Relaxed surfaces of CdV2O5 (Cmcm)

Miller indices refer to the conventional cell with roughly a = 3.7 Å, b = 11.0 Å, c = 11.2 Å. A slab's termination, or an adsorbate's site, needn't be the most stable one. Unless it was free, the lattice is the bulk crystal's, which may come from another functional.

A (011) slab (6 Cd, 30 O and 12 V atoms, net moment 2.6 μB), relaxed in r2SCAN:
48
Lattice="3.6752 0 0 0 15.6716 0 0 0 27.3137" pbc="T T F"
O 0 13.277 7.313
O 0 0.16 8.431
V 0 14.032 8.691
Cd 1.838 1.104 8.974
O 1.838 3.306 9.106
O 1.838 6.255 9.116
V 0 6.793 9.329
O 1.838 14.09 9.294
O 0 8.466 9.559
V 1.838 4.575 10.132
O 0 12.686 10.198
O 0 5.196 10.472
Cd 0 10.284 10.563
V 1.838 12.998 10.863
O 1.838 1.126 11.201
O 1.838 11.124 11.447
O 1.838 3.909 11.982
O 1.838 13.891 12.223
V 1.838 2.02 12.548
Cd 0 4.754 12.893
O 0 6.997 12.978
O 0 9.922 13.004
O 0 2.285 13.199
V 1.838 10.546 13.311
V 0 8.261 14.003
O 1.838 0.851 14.115
O 1.838 8.885 14.309
O 1.838 11.81 14.336
Cd 1.838 14.054 14.421
V 0 1.116 14.765
O 0 4.916 15.091
O 0 14.898 15.331
O 0 7.683 15.867
O 0 2.01 16.113
V 0 5.809 16.45
Cd 1.838 8.524 16.751
O 1.838 13.611 16.841
O 1.838 6.121 17.116
V 0 14.232 17.181
O 1.838 10.342 17.755
O 0 4.718 18.019
V 1.838 12.015 17.985
O 0 12.552 18.197
O 0 15.501 18.208
Cd 0 2.032 18.34
V 1.838 4.775 18.623
O 1.838 2.976 18.883
O 1.838 5.53 20.001

A (111) slab (8 Cd, 40 O and 16 V atoms), relaxed in r2SCAN:
64
Lattice="5.7315 0 0 1.1783 11.8246 0 0 0 26.8448" pbc="T T F"
O 5.1 0.428 7.342
O 2.448 10.029 7.365
Cd 3.786 2.106 7.554
O 2.554 3.936 7.724
V 1.991 11.615 7.914
O 5.518 3.303 7.994
O 1.982 7.315 8.309
O 1.892 1.358 8.444
V 2.744 5.685 8.529
V 1.19 3.214 8.808
V 2.605 9.065 9.015
O 4.226 5.701 9.248
O 4.153 8.69 9.321
Cd 5.797 7.155 9.534
O 1.455 4.952 9.653
O 2.156 10.92 9.665
Cd 2.401 0.768 10.625
O 1.374 8.763 10.602
O 5.142 11.022 10.739
O 1.058 2.79 10.764
V 6.661 10.612 11.137
O 4.059 2.026 11.364
V 1.34 4.591 11.54
O 6.234 6.371 11.649
O 0.622 0.35 11.928
V 5.516 2.107 12.086
O 2.782 4.647 12.283
V 1.337 7.936 12.426
O 5.8 3.893 12.812
Cd 4.427 5.978 12.845
O 2.858 7.534 12.822
O 6.648 9.775 12.885
O 5.503 1.782 14.033
O 5.833 7.725 13.959
O 3.892 9.966 14.022
Cd 2.323 11.522 14
V 5.413 9.564 14.419
O 2.789 1.028 14.562
V 5.787 3.569 14.758
O 4.95 5.325 14.917
O 6.247 11.129 15.195
V 4.231 1.085 15.305
O 1.512 3.65 15.481
V 5.82 6.888 15.708
O 4.513 2.885 16.081
O 1.608 6.478 16.106
Cd 3.171 4.908 16.22
O 5.376 8.737 16.242
O 4.116 0.723 17.191
O 4.594 6.58 17.18
Cd 6.685 10.346 17.31
O 2.597 8.81 17.524
O 2.524 11.799 17.597
V 4.145 8.435 17.83
V 4.381 2.462 18.036
V 4.006 11.815 18.316
O 3.68 4.318 18.401
O 4.768 10.185 18.536
O 5.785 2.372 18.851
V 4.759 5.885 18.931
O 3.018 1.74 19.12
Cd 1.785 3.569 19.29
O 6.203 5.248 19.503
O 4.302 7.471 19.48

A (012) slab (10 Cd, 50 O and 20 V atoms, net moment 2.4 μB), relaxed in r2SCAN:
80
Lattice="3.6752 0 0 0 24.4803 0 0 0 26.9748" pbc="T T F"
O 0 23.161 6.372
O 1.838 14.291 7.079
V 0 24.34 7.409
O 0 12.115 7.532
V 1.838 12.668 7.51
Cd 1.838 16.245 7.826
O 1.838 0.346 7.866
O 0 17.203 8.252
O 0 9.467 8.665
O 1.838 3.52 8.831
O 1.838 6.307 9.018
V 0 11.017 9.158
O 1.838 11.731 9.227
O 0 23.641 9.198
Cd 0 7.357 9.288
V 1.838 24.212 9.715
V 1.838 4.704 9.878
V 0 17.772 10.012
O 1.838 17.17 10.125
O 0 19.438 10.153
Cd 0 21.5 10.33
O 0 4.983 10.424
O 1.838 0.978 10.745
O 1.838 22.6 10.845
O 1.838 14.413 11.036
O 0 11.106 11.123
O 0 8.207 11.338
V 1.838 15.952 11.598
Cd 1.838 12.24 11.657
O 0 16.659 11.652
O 1.838 4.028 11.759
V 0 4.499 12.283
V 0 9.507 12.301
O 0 21.961 12.707
Cd 1.838 1.842 12.816
O 1.838 9.966 12.819
V 1.838 22.649 12.801
O 0 5.787 13.278
O 0 2.889 13.418
O 1.838 24.165 13.375
O 1.838 15.974 13.557
O 0 19.178 13.6
O 1.838 13.076 13.696
O 0 8.897 14.156
Cd 0 17.021 14.159
V 0 20.695 14.174
O 1.838 21.382 14.268
V 1.838 9.356 14.674
V 1.838 14.364 14.692
O 0 14.835 15.215
O 1.838 2.204 15.323
Cd 0 6.623 15.318
V 0 2.911 15.377
O 1.838 10.656 15.637
O 0 4.45 15.939
O 1.838 7.757 15.852
O 0 20.743 16.13
O 0 17.885 16.23
O 1.838 13.88 16.55
Cd 1.838 21.843 16.644
O 0 1.693 16.85
O 1.838 23.906 16.822
V 1.838 1.091 16.963
V 0 14.159 17.097
V 0 19.131 17.26
O 0 7.131 17.748
Cd 1.838 11.506 17.686
V 1.838 7.846 17.816
O 1.838 19.703 17.777
O 0 12.556 17.957
O 0 15.343 18.143
O 1.838 9.396 18.31
O 1.838 1.66 18.723
Cd 0 2.618 19.149
O 0 18.517 19.109
O 1.838 6.748 19.443
V 0 6.195 19.465
V 1.838 19.003 19.566
O 0 4.572 19.896
O 1.838 20.182 20.603

A (021) slab (6 Cd, 30 O and 12 V atoms, net moment 1.4 μB), relaxed in r2SCAN with the first 25 atoms held:
48
Lattice="3.6752 0 0 1.8376 12.537 0 0 0 30.5735" pbc="T T F"
O 3.675 5.885 11.856
V 3.675 7.854 11.943
O 1.838 1.382 12.174
O 1.838 4.21 12.978
V 3.675 4.723 13.447
O 3.675 11.299 13.432
V 1.838 2.33 13.492
O 3.675 8.291 13.506
O 3.675 2.842 13.961
O 3.675 5.671 14.765
V 3.675 11.736 14.996
O 1.838 1.167 15.083
Cd 3.675 7.701 15.635
O 1.838 11.782 15.689
O 3.675 10.159 16.143
Cd 3.675 1.703 16.197
O 1.838 8.236 16.749
V 1.838 10.205 16.836
O 3.675 3.733 17.067
O 3.675 6.561 17.871
O 3.675 1.113 18.326
V 1.838 7.074 18.341
V 3.675 4.681 18.385
O 1.838 10.642 18.4
O 1.838 5.193 18.855
O 1.838 11.819 7.32
O 3.675 2.049 8.18
V 1.838 2.393 8.562
O 1.838 8.88 8.601
V 3.675 0.089 8.657
O 1.838 0.594 9.214
O 1.838 3.905 9.294
V 1.838 9.372 10.087
O 1.838 11.343 10.165
Cd 1.838 5.367 10.78
O 3.675 9.411 10.789
O 1.838 7.741 11.227
Cd 3.675 11.854 11.295
O 1.838 7.961 19.714
V 3.675 1.596 19.877
O 3.675 3.506 19.911
Cd 1.838 9.989 20.513
O 1.838 1.599 20.579
O 3.675 0.064 21.088
Cd 1.838 4.116 21.201
O 3.675 10.705 21.361
V 3.675 12.484 21.634
O 1.838 0.261 23.171

A (221) slab (12 Cd, 60 O and 24 V atoms), relaxed in r2SCAN with the first 38 atoms held:
96
Lattice="5.7315 0 0 1.1783 22.8677 0 0 0 25.0412" pbc="T T F"
O 1.803 13.278 10.507
O 0.943 3.83 10.721
Cd 5.544 18.965 10.702
Cd 2.385 1.783 10.899
O 1.254 16.918 10.88
V 1.275 5.708 11.124
O 0.394 7.47 11.093
O 3.96 0.266 11.205
O 1.254 20.863 11.488
O 3.96 3.139 11.647
O 2.79 5.91 11.673
V 1.275 9.142 11.653
V 6.653 22.775 11.668
O 0.943 11.054 11.833
O 2.79 8.784 12.116
O 0.625 1.579 12.228
V 5.474 3.341 12.197
Cd 4.365 7.266 12.422
O 0.943 14.999 12.441
O 5.807 5.219 12.6
Cd 2.385 12.952 12.619
V 1.275 16.877 12.844
O 6.125 18.639 12.813
O 3.96 11.434 12.925
O 5.807 9.164 13.208
V 5.474 11.076 13.389
O 3.96 14.308 13.368
O 2.79 17.079 13.394
V 1.275 20.311 13.373
O 6.674 22.223 13.554
O 2.79 19.953 13.836
O 6.356 12.748 13.948
V 5.474 14.51 13.917
Cd 4.365 18.435 14.142
O 5.496 3.3 14.161
Cd 1.206 1.253 14.34
O 5.807 16.388 14.321
O 4.947 6.94 14.534
O 2.436 4.473 7.516
Cd 3.677 2.62 7.628
O 5.026 0.945 7.712
O 1.928 8.036 7.677
O 5.415 3.85 7.89
V 2.612 6.36 8.004
O 2.323 21.596 8.055
V 0.74 0.384 8.361
O 4.185 9.418 8.446
V 2.589 9.797 8.38
O 2.269 11.561 8.445
O 4.123 6.428 8.622
O 1.814 2.036 8.668
V 1.086 3.917 8.706
Cd 5.708 7.893 8.898
Cd 3.522 13.626 9.133
O 2.242 15.561 9.119
O 1.294 5.802 9.206
O 1.736 19.082 9.349
O 5.204 12.045 9.425
V 2.486 17.442 9.582
O 5.226 14.835 9.744
O 1.304 9.652 9.775
V 2.44 20.853 9.837
V 0.957 11.625 9.921
O 4.05 17.534 10.079
O 3.971 20.497 10.241
O 2.13 22.822 10.189
V 0.967 15.053 10.42
V 5.783 5.165 14.621
O 3.957 22.589 14.8
O 5.798 20.263 14.852
O 2.7 2.684 14.962
V 5.793 8.593 15.12
V 5.488 22.233 15.204
O 1.524 5.383 15.297
O 5.446 10.566 15.266
V 4.264 2.776 15.46
O 1.546 8.173 15.616
O 5.013 1.136 15.693
O 5.456 14.416 15.835
O 4.507 4.657 15.922
Cd 3.228 6.592 15.909
Cd 1.042 12.325 16.143
V 5.664 16.301 16.335
O 2.627 13.79 16.419
O 4.936 18.183 16.373
O 4.481 8.657 16.596
O 2.565 10.8 16.595
V 4.161 10.421 16.661
V 6.01 19.834 16.68
V 4.138 13.859 17.038
O 5.605 21.49 16.987
O 1.335 16.368 17.151
O 1.724 19.273 17.329
O 4.821 12.182 17.364
Cd 3.073 17.598 17.413
O 4.314 15.745 17.525

A (010) slab (4 Cd, 20 O and 8 V atoms), relaxed in r2SCAN:
32
Lattice="3.6752 0 0 0 11.3006 0 0 0 24.1821" pbc="T T F"
O 0 6.875 7.328
O 0 10.077 7.328
Cd 0 2.826 7.719
V 0 6.711 8.884
V 0 10.242 8.883
O 1.838 2.826 9.06
O 0 0.857 9.276
O 0 4.796 9.278
O 1.838 6.478 9.509
O 1.838 10.475 9.508
O 0 8.477 9.747
V 1.838 1.096 9.924
V 1.838 4.556 9.925
Cd 1.838 8.476 11
O 1.838 1.361 11.525
O 1.838 4.288 11.526
O 1.838 7.012 12.656
O 1.838 9.94 12.657
Cd 1.838 2.824 13.182
V 1.838 6.745 14.257
V 1.838 10.204 14.258
O 0 2.824 14.435
O 1.838 0.826 14.675
O 1.838 4.823 14.673
O 0 6.505 14.904
O 0 10.444 14.906
O 1.838 8.474 15.122
V 0 1.059 15.299
V 0 4.59 15.298
Cd 0 8.475 16.463
O 0 1.224 16.854
O 0 4.426 16.854

A (001) slab (2 Cd, 10 O and 4 V atoms), relaxed in r2SCAN with the first 6 atoms held:
16
Lattice="3.6752 0 0 1.8376 5.429 0 0 0 24.407" pbc="T T F"
O 1.838 2.861 10.935
V 3.675 2.217 11.193
O 3.675 0.618 11.477
O 3.675 3.148 12.93
Cd 1.838 4.383 12.93
O 3.675 0.618 14.384
Cd 3.675 1.073 7.441
O 1.838 2.058 7.393
O 1.838 4.683 8.497
V 1.838 3.116 8.969
O 3.675 2.563 9.299
V 3.675 2.214 14.677
O 1.838 2.913 14.91
O 3.675 2.467 16.62
V 1.838 3.1 16.811
O 1.838 4.597 17.302

A (023) slab (8 Cd, 40 O and 16 V atoms, net moment 2.3 μB), relaxed in r2SCAN with the first 28 atoms held:
64
Lattice="3.6752 0 0 1.8376 19.8234 0 0 0 28.4887" pbc="T T F"
V 1.838 3.681 11.519
O 3.675 16.866 11.676
V 3.675 10.122 11.76
O 1.838 10.799 11.915
O 3.675 19.773 11.924
O 3.675 4.063 12.099
O 1.838 2.876 13.295
O 3.675 6.989 13.47
O 1.838 15.964 13.479
V 3.675 16.641 13.634
O 3.675 9.896 13.718
V 3.675 3.258 13.875
Cd 1.838 0.488 14.067
O 1.838 13.107 14.176
O 3.675 18.116 14.313
Cd 1.838 10.912 14.422
V 3.675 8.141 14.614
O 3.675 1.503 14.771
V 1.838 14.582 14.855
O 3.675 4.41 15.019
O 3.675 15.259 15.01
O 1.838 8.524 15.194
O 3.675 7.337 16.389
O 1.838 0.601 16.574
O 1.838 11.45 16.565
V 3.675 1.278 16.729
O 1.838 14.357 16.812
V 1.838 7.719 16.97
O 1.838 17.884 7.274
O 3.675 0.907 7.724
Cd 1.838 1.731 8.329
V 1.838 18.975 8.408
O 3.675 19.248 8.998
O 1.838 18.123 10.219
O 1.838 2.623 10.257
O 3.675 11.581 10.402
O 1.838 13.834 10.444
V 1.838 12.145 10.506
V 3.675 18.593 10.792
O 1.838 5.421 10.876
O 3.675 8.669 11.036
Cd 1.838 15.849 10.984
Cd 3.675 6.42 11.306
Cd 3.675 4.963 17.138
O 3.675 2.748 17.413
Cd 3.675 15.379 17.492
V 1.838 12.614 17.705
O 1.838 5.972 17.899
V 3.675 19.084 17.992
O 1.838 8.865 18.114
O 3.675 17.392 18.055
O 1.838 19.635 18.079
O 3.675 13.056 18.293
O 1.838 11.883 19.471
O 3.675 5.02 19.62
V 1.838 5.715 19.843
V 3.675 12.077 20.046
Cd 1.838 9.355 20.278
O 3.675 2.225 20.452
O 1.838 7.168 20.58
O 3.675 10.371 20.676
V 3.675 3.701 20.994
O 3.675 13.111 21.231
O 1.838 4.336 21.258

A (023) slab (8 Cd, 40 O and 16 V atoms, net moment 2.7 μB), relaxed in r2SCAN:
64
Lattice="3.6752 0 0 1.8376 19.8234 0 0 0 25.7441" pbc="T T F"
O 1.838 18.047 7.248
O 1.838 2.876 7.337
O 3.675 11.659 7.521
O 1.838 13.912 7.502
V 1.838 12.224 7.62
V 3.675 18.42 7.825
O 1.838 5.59 7.971
O 3.675 8.794 8.096
Cd 1.838 15.863 8.188
Cd 3.675 6.608 8.366
V 1.838 3.87 8.556
V 3.675 10.233 8.866
O 3.675 16.869 8.917
O 3.675 19.662 8.86
O 3.675 4.041 9.131
O 1.838 10.913 9.077
O 1.838 2.871 10.288
O 3.675 7.053 10.542
O 1.838 16.005 10.681
O 3.675 9.938 10.808
V 3.675 3.254 10.884
V 3.675 16.682 10.854
Cd 1.838 0.532 10.983
O 1.838 13.163 11.277
O 3.675 18.194 11.447
Cd 1.838 10.94 11.55
V 3.675 8.179 11.704
O 3.675 1.495 11.765
V 1.838 14.605 12.034
O 3.675 4.38 12.058
O 3.675 15.277 12.193
O 1.838 8.555 12.293
O 3.675 7.306 13.451
O 1.838 0.583 13.552
V 3.675 1.255 13.71
O 1.838 11.48 13.686
V 1.838 7.682 14.04
O 1.838 14.365 13.979
Cd 3.675 4.92 14.194
O 3.675 17.489 14.297
O 3.675 2.697 14.467
Cd 3.675 15.328 14.761
O 1.838 5.923 14.936
V 1.838 12.606 14.861
V 3.675 19.002 14.89
O 1.838 19.679 15.063
O 1.838 8.807 15.202
O 3.675 12.99 15.457
O 1.838 11.819 16.613
O 3.675 4.947 16.667
O 3.675 18.814 16.827
V 1.838 5.627 16.878
O 3.675 16.022 16.884
V 3.675 11.99 17.188
Cd 1.838 9.252 17.378
O 1.838 7.066 17.648
Cd 1.838 19.821 17.556
O 3.675 10.271 17.773
V 3.675 17.264 17.92
V 3.675 3.636 18.124
O 3.675 1.948 18.242
O 1.838 4.201 18.223
O 3.675 12.985 18.408
O 1.838 17.637 18.496

A (041) slab (8 Cd, 40 O and 16 V atoms, net moment 1.4 μB), relaxed in r2SCAN with the first 29 atoms held:
64
Lattice="3.6752 0 0 1.8376 23.2441 0 0 0 27.8751" pbc="T T F"
V 1.838 8.338 11.54
O 1.838 0.079 11.88
O 1.838 10.244 12.04
O 3.675 17.54 11.998
O 3.675 8.237 12.227
O 1.838 6.555 12.329
O 3.675 4.548 12.517
O 3.675 20.496 12.559
O 3.675 14.713 12.677
V 3.675 6.454 13.017
Cd 3.675 10.533 13.241
O 1.838 2.674 13.261
V 1.838 0.728 13.368
V 3.675 3.076 13.828
O 3.675 1.13 13.935
Cd 3.675 16.515 13.955
V 3.675 20.594 14.179
O 3.675 12.335 14.519
O 3.675 6.552 14.637
O 3.675 22.5 14.679
O 1.838 20.493 14.867
O 3.675 18.811 14.969
O 3.675 9.508 15.198
O 1.838 16.804 15.156
O 3.675 3.725 15.316
V 1.838 18.71 15.656
O 3.675 14.93 15.901
Cd 1.838 22.789 15.881
V 3.675 12.984 16.007
O 1.838 19.367 7.423
Cd 1.838 15.175 8.602
V 1.838 19.365 8.992
O 1.838 11.168 9.282
O 3.675 19.144 9.512
O 1.838 21.053 9.623
O 1.838 17.536 9.691
O 3.675 15.535 9.935
O 1.838 8.166 9.984
V 3.675 17.398 10.38
O 1.838 13.674 10.622
Cd 3.675 21.538 10.617
V 1.838 11.726 10.743
Cd 1.838 4.309 11.213
V 3.675 14.066 11.191
O 3.675 12.103 11.282
V 1.838 15.319 16.449
Cd 3.675 5.554 16.599
O 1.838 13.369 16.581
V 3.675 9.615 16.817
O 1.838 18.897 17.212
O 3.675 11.5 17.259
O 1.838 9.521 17.506
O 3.675 0.639 17.645
O 3.675 7.828 17.636
O 1.838 5.824 17.815
O 1.838 15.881 17.909
V 1.838 7.725 18.29
O 3.675 3.875 18.381
Cd 1.838 11.81 18.554
V 3.675 1.981 18.662
V 1.838 4.257 19.032
O 1.838 2.242 19.101
O 1.838 7.889 19.845
O 1.838 4.77 20.507
